Relaxed surfaces of ZrIr3 (Pm-3m)

Miller indices refer to the conventional cell with roughly a = 3.9 Å. A slab's termination, or an adsorbate's site, needn't be the most stable one. Unless it was free, the lattice is the bulk crystal's, which may come from another functional.

A (111) slab (18 Ir and 6 Zr atoms), relaxed in r2SCAN:
24
Lattice="5.5935 0 0 2.7967 4.8441 0 0 0 26.4176" pbc="T T F"
Zr 5.593 3.229 7.51
Ir 1.415 0.817 7.586
Ir 4.179 0.817 7.586
Ir 2.797 3.211 7.586
Zr 2.797 1.615 9.806
Ir 5.593 1.638 9.771
Ir 4.215 4.025 9.771
Ir 6.972 4.025 9.771
Zr 0 0 12.072
Ir 4.199 2.424 12.066
Ir 6.988 2.424 12.066
Ir 5.593 4.84 12.066
Zr 5.593 3.229 14.345
Ir 1.394 0.805 14.351
Ir 4.199 0.805 14.351
Ir 2.797 3.234 14.351
Zr 2.797 1.615 16.612
Ir 5.593 1.592 16.647
Ir 4.175 4.048 16.647
Ir 7.012 4.048 16.647
Ir 2.797 0.019 18.832
Ir 1.415 2.413 18.832
Ir 4.179 2.413 18.832
Zr 0 0 18.907

A (111) slab with Zr2 beyond the crystal's formula (30 Ir and 12 Zr atoms), relaxed in r2SCAN:
42
Lattice="5.5935 0 0 0 9.6882 0 0 0 28.7012" pbc="T T F"
Zr 0 9.685 7.912
Ir 0 1.693 9.737
Zr 2.797 1.621 9.801
Zr 0 6.44 9.794
Ir 1.467 8.831 9.753
Ir 4.127 8.831 9.753
Ir 1.384 4.027 9.867
Ir 4.209 4.027 9.867
Ir 2.797 6.479 9.877
Ir 0 8.074 12.041
Ir 1.398 0.805 12.056
Ir 4.195 0.805 12.056
Zr 0 3.244 12.092
Ir 2.797 3.211 12.061
Ir 1.381 5.665 12.056
Ir 4.212 5.665 12.056
Zr 2.797 8.059 12.144
Ir 1.396 2.423 14.349
Ir 4.197 2.423 14.349
Zr 0 0 14.351
Ir 2.797 0 14.351
Ir 0 4.844 14.351
Zr 2.797 4.844 14.351
Ir 1.396 7.265 14.352
Ir 4.197 7.265 14.352
Zr 2.797 1.629 16.558
Ir 1.381 4.023 16.645
Ir 4.212 4.023 16.645
Zr 0 6.444 16.609
Ir 2.797 6.477 16.641
Ir 1.398 8.883 16.645
Ir 4.195 8.883 16.645
Ir 0 1.614 16.66
Ir 2.797 3.209 18.824
Ir 1.384 5.661 18.834
Ir 4.209 5.661 18.834
Ir 1.467 0.857 18.948
Ir 4.127 0.857 18.948
Zr 0 3.248 18.907
Zr 2.797 8.067 18.9
Ir 0 7.995 18.964
Zr 0 0.004 20.789

A (111) slab with Ir8 beyond the crystal's formula (32 Ir and 8 Zr atoms), relaxed in r2SCAN:
40
Lattice="5.5935 0 0 0 9.6882 0 0 0 24.1341" pbc="T T F"
Zr 2.797 1.611 7.496
Ir 0 1.659 7.56
Ir 1.333 4.117 7.592
Ir 4.26 4.117 7.592
Ir 0 6.455 7.605
Ir 2.797 6.464 7.625
Ir 1.357 8.77 7.618
Ir 4.237 8.77 7.618
Ir 2.797 3.202 9.73
Ir 1.421 0.809 9.751
Ir 4.173 0.809 9.751
Zr 0 3.206 9.79
Ir 1.374 5.663 9.77
Ir 4.22 5.663 9.77
Ir 0 8.058 9.789
Zr 2.797 8.087 9.831
Zr 0 0 12.067
Ir 2.797 0 12.067
Ir 1.395 2.42 12.052
Ir 4.198 2.42 12.052
Ir 0 4.844 12.067
Zr 2.797 4.844 12.067
Ir 1.395 7.268 12.083
Ir 4.198 7.268 12.083
Ir 0 1.63 14.345
Zr 2.797 1.601 14.304
Zr 0 6.482 14.344
Ir 1.374 4.025 14.364
Ir 4.22 4.025 14.364
Ir 2.797 6.486 14.404
Ir 1.421 8.879 14.383
Ir 4.173 8.879 14.383
Ir 1.357 0.919 16.516
Ir 4.237 0.919 16.516
Ir 0 3.233 16.529
Ir 2.797 3.224 16.509
Ir 1.333 5.571 16.542
Ir 4.26 5.571 16.542
Ir 0 8.029 16.574
Zr 2.797 8.077 16.638

A (111) slab with Ir8 beyond the crystal's formula (20 Ir and 4 Zr atoms), relaxed in r2SCAN:
24
Lattice="5.5935 0 0 2.7967 4.8441 0 0 0 26.4176" pbc="T T F"
Ir 1.408 0.813 7.609
Ir 4.185 0.813 7.609
Ir 2.797 3.218 7.609
Ir 5.593 3.229 7.603
Ir 5.593 1.655 9.742
Ir 4.23 4.017 9.742
Ir 6.957 4.017 9.742
Zr 2.797 1.615 9.833
Zr 0 0 12.069
Ir 4.202 2.426 12.074
Ir 6.985 2.426 12.074
Ir 5.593 4.836 12.074
Ir 1.392 0.803 14.344
Ir 4.202 0.803 14.344
Ir 2.797 3.237 14.344
Zr 5.593 3.229 14.349
Zr 2.797 1.615 16.584
Ir 5.593 1.575 16.676
Ir 4.161 4.057 16.676
Ir 7.026 4.057 16.676
Ir 0 0 18.814
Ir 2.797 0.012 18.809
Ir 1.408 2.416 18.809
Ir 4.185 2.416 18.809

A (111) slab with IrZr5 beyond the crystal's formula (28 Ir and 14 Zr atoms), relaxed in r2SCAN:
42
Lattice="5.5935 0 0 0 9.6882 0 0 0 28.7012" pbc="T T F"
Zr 2.726 4.915 7.892
Zr 1.084 9.006 9.482
Ir 1.31 4.022 9.744
Ir 4.198 4.02 9.719
Ir 0.06 1.726 9.826
Zr 2.893 1.723 9.79
Ir 2.618 6.572 9.756
Ir 4.025 8.898 9.8
Zr 5.435 6.34 9.851
Ir 1.438 0.794 12.006
Ir 4.227 0.794 12.009
Ir 0.027 8.063 12.024
Ir 2.795 3.229 12.055
Ir 1.392 5.659 12.054
Ir 4.174 5.658 12.088
Zr 2.817 8.082 12.144
Zr 0.002 3.223 12.152
Ir 1.408 2.431 14.338
Zr 0 0 14.351
Ir 2.797 0 14.351
Ir 4.205 2.421 14.351
Ir 0 4.844 14.351
Zr 2.797 4.844 14.351
Ir 1.389 7.268 14.35
Ir 4.185 7.257 14.363
Zr 5.591 6.466 16.549
Zr 2.777 1.606 16.557
Ir 1.419 4.03 16.613
Ir 4.202 4.029 16.647
Ir 2.798 6.459 16.646
Ir 5.566 1.625 16.677
Ir 1.366 8.894 16.692
Ir 4.156 8.894 16.696
Ir 1.569 0.79 18.902
Ir 2.976 3.116 18.945
Zr 0.158 3.348 18.85
Zr 2.7 7.965 18.911
Ir 5.534 7.963 18.876
Ir 1.395 5.668 18.982
Ir 4.284 5.666 18.958
Zr 4.509 0.682 19.219
Zr 2.868 4.773 20.809
